Relaxed structures from a DFT study of AlMe3 adsorbed on 4H-SiC(000-1), with one H on each top C atom

They can include metastable forms and reference structures, such as a clean host or a free molecule. Learned potentials proposed many of the starting structures, and made any amorphous part.

A slab (AlC51H33Si48), relaxed in r2SCAN+rVV10 with the first 36 atoms held:
133
Lattice="10.6518 0 0 -5.3259 9.2248 0 0 0 32" pbc="T T F"
H 0 0 5
H 5.326 0 5
H 2.663 1.537 5
H 7.989 1.537 5
H 0 3.075 5
H 5.326 3.075 5
H -2.663 4.612 5
H 2.663 4.612 5
H 0 6.15 5
H 5.326 6.15 5
H -2.663 7.687 5
H 2.663 7.687 5
Si 0 0 6.491
Si 5.326 0 6.491
Si 2.663 1.537 6.491
Si 7.989 1.537 6.491
Si 0 3.075 6.491
Si 5.326 3.075 6.491
Si -2.663 4.612 6.491
Si 2.663 4.612 6.491
Si 0 6.15 6.491
Si 5.326 6.15 6.491
Si -2.663 7.687 6.491
Si 2.663 7.687 6.491
C 3.551 0 7.114
C 8.877 0 7.114
C 0.888 1.537 7.114
C 6.213 1.537 7.114
C -1.775 3.075 7.114
C 3.551 3.075 7.114
C 0.888 4.612 7.114
C 6.213 4.612 7.114
C -1.775 6.15 7.114
C 3.551 6.15 7.114
C -4.438 7.687 7.114
C 0.888 7.687 7.114
Si 3.551 0 9.005
Si 8.877 0 9.005
Si 0.888 1.537 9.005
Si 6.214 1.537 9.005
Si -1.775 3.075 9.005
Si 3.551 3.075 9.005
Si 0.888 4.612 9.005
Si 6.214 4.612 9.005
Si -1.775 6.149 9.005
Si 3.551 6.15 9.005
Si -4.438 7.687 9.005
Si 0.888 7.687 9.005
C 0 -0.001 9.639
C 5.326 -0.001 9.639
C 2.663 1.537 9.639
C 7.989 1.537 9.639
C 0 3.075 9.638
C 5.326 3.075 9.639
C -2.663 4.612 9.639
C 2.664 4.612 9.639
C 0 6.15 9.639
C 5.326 6.149 9.64
C -2.663 7.687 9.639
C 2.663 7.687 9.639
Si 0 -0.001 11.523
Si 5.326 0 11.522
Si 2.663 1.537 11.522
Si 7.99 1.538 11.523
Si 0 3.075 11.521
Si 5.327 3.075 11.522
Si -2.663 4.612 11.523
Si 2.664 4.612 11.521
Si 0.001 6.149 11.523
Si 5.326 6.149 11.523
Si -2.663 7.687 11.523
Si 2.664 7.686 11.522
C 1.775 -0.001 12.152
C 7.102 -0.001 12.152
C -0.887 1.537 12.152
C 4.439 1.537 12.152
C 1.775 3.075 12.151
C 7.101 3.075 12.153
C -0.888 4.611 12.151
C 4.439 4.612 12.153
C -3.55 6.149 12.154
C 1.777 6.149 12.151
C -0.887 7.688 12.154
C 4.439 7.687 12.154
Si 1.775 0.001 14.043
Si 7.108 0 14.041
Si -0.887 1.537 14.044
Si 4.435 1.542 14.041
Si 1.774 3.075 14.041
Si 7.102 3.074 14.045
Si -0.887 4.61 14.042
Si 4.438 4.612 14.045
Si 1.776 6.148 14.041
Si 7.101 6.148 14.045
Si -0.889 7.681 14.044
Si 4.439 7.687 14.045
C 0 0 14.641
C 5.325 -0.001 14.634
C 2.662 1.538 14.634
C 7.99 1.537 14.639
C 0 3.074 14.64
C 5.326 3.074 14.642
C -2.662 4.612 14.641
C 2.663 4.612 14.64
C 0.002 6.147 14.635
C 5.326 6.149 14.642
C -2.663 7.687 14.642
C 2.663 7.686 14.64
H 0 0.003 15.743
H 5.364 0.028 15.738
H 2.659 1.542 15.733
H 7.993 1.535 15.74
H 0.002 3.075 15.741
H 5.324 3.073 15.743
H -2.659 4.61 15.743
H 2.659 4.611 15.741
H 0.004 6.14 15.733
H 5.327 6.149 15.743
H -2.67 7.685 15.743
H 2.662 7.683 15.742
H -1.372 6.457 17.639
H 7.343 0.007 17.7
H 2.325 0.202 17.695
H 6.497 1.558 17.747
H 3.242 1.689 17.974
H 0.356 6.405 18.011
Al -0.509 8.853 18.117
C 6.537 0.559 18.191
C 3.149 0.64 18.265
C -0.586 6.903 18.254
H 6.845 0.694 19.235
H 2.827 0.634 19.315
H -0.824 6.634 19.291

The free adsorbate (AlC3H9), relaxed in r2SCAN+rVV10:
13
AlC3H9
Al 0.016 0 0.014
C 0.97 1.7 -0.108
H 0.521 2.478 0.516
H 0.93 2.08 -1.136
H 2.027 1.627 0.155
C 0.971 -1.698 -0.121
H 0.556 -2.461 0.542
H 2.04 -1.618 0.085
H 0.877 -2.102 -1.136
C -1.924 -0.002 0.243
H -2.174 0.011 1.311
H -2.406 0.876 -0.193
H -2.403 -0.892 -0.172
